Relaxed surfaces of Hf6C (P-31m)

Miller indices refer to the conventional cell with roughly a = 5.6 Å, c = 5.2 Å. A slab's termination, or an adsorbate's site, needn't be the most stable one. Unless it was free, the lattice is the bulk crystal's, which may come from another functional.

A (0001) slab (3 C and 18 Hf atoms), relaxed in r2SCAN:
21
Lattice="5.5972 0 0 -2.7986 4.8473 0 0 0 28.057" pbc="T T F"
Hf 3.81 0 7.556
Hf 0.893 1.547 7.556
Hf -1.905 3.3 7.556
C 0 0 8.854
Hf 1.843 0 10.128
Hf -0.922 1.596 10.128
Hf 1.877 3.251 10.128
Hf 3.769 0 12.722
Hf 0.914 1.583 12.722
Hf -1.885 3.264 12.722
C 0 0 14.028
Hf 1.828 0 15.335
Hf -0.914 1.583 15.335
Hf 1.885 3.264 15.335
Hf 3.754 0 17.929
Hf 0.922 1.596 17.929
Hf -1.877 3.251 17.929
C 0 0 19.203
Hf 1.787 0 20.501
Hf -0.893 1.547 20.501
Hf 1.905 3.3 20.501

A (0001) slab with Hf6 beyond the crystal's formula (2 C and 18 Hf atoms), relaxed in r2SCAN:
20
Lattice="5.5972 0 0 -2.7986 4.8473 0 0 0 27.9554" pbc="T T F"
Hf 1.863 0 7.611
Hf -0.931 1.613 7.611
Hf 1.867 3.234 7.611
Hf 3.775 0 10.007
Hf 0.911 1.578 10.007
Hf -1.888 3.269 10.007
C 0 0 11.375
Hf 1.827 0 12.722
Hf -0.914 1.583 12.722
Hf 1.885 3.265 12.722
Hf 3.77 0 15.233
Hf 0.914 1.583 15.233
Hf -1.885 3.265 15.233
C 0 0 16.58
Hf 1.822 0 17.948
Hf -0.911 1.578 17.948
Hf 1.888 3.269 17.948
Hf 3.735 0 20.345
Hf 0.931 1.613 20.345
Hf -1.867 3.234 20.345

A (0001) slab with Hf12 beyond the crystal's formula (1 C and 18 Hf atoms), relaxed in r2SCAN:
19
Lattice="5.5972 0 0 -2.7986 4.8473 0 0 0 28.057" pbc="T T F"
Hf 3.733 0 7.776
Hf 0.932 1.614 7.776
Hf -1.867 3.233 7.776
Hf 1.862 0 10.135
Hf -0.931 1.612 10.135
Hf 1.868 3.235 10.135
Hf 3.762 0 12.745
Hf 0.918 1.589 12.745
Hf -1.881 3.258 12.745
C 0 0 14.028
Hf 1.835 0 15.312
Hf -0.918 1.589 15.312
Hf 1.881 3.258 15.312
Hf 3.735 0 17.922
Hf 0.931 1.612 17.922
Hf -1.868 3.235 17.922
Hf 1.864 0 20.281
Hf -0.932 1.614 20.281
Hf 1.867 3.233 20.281
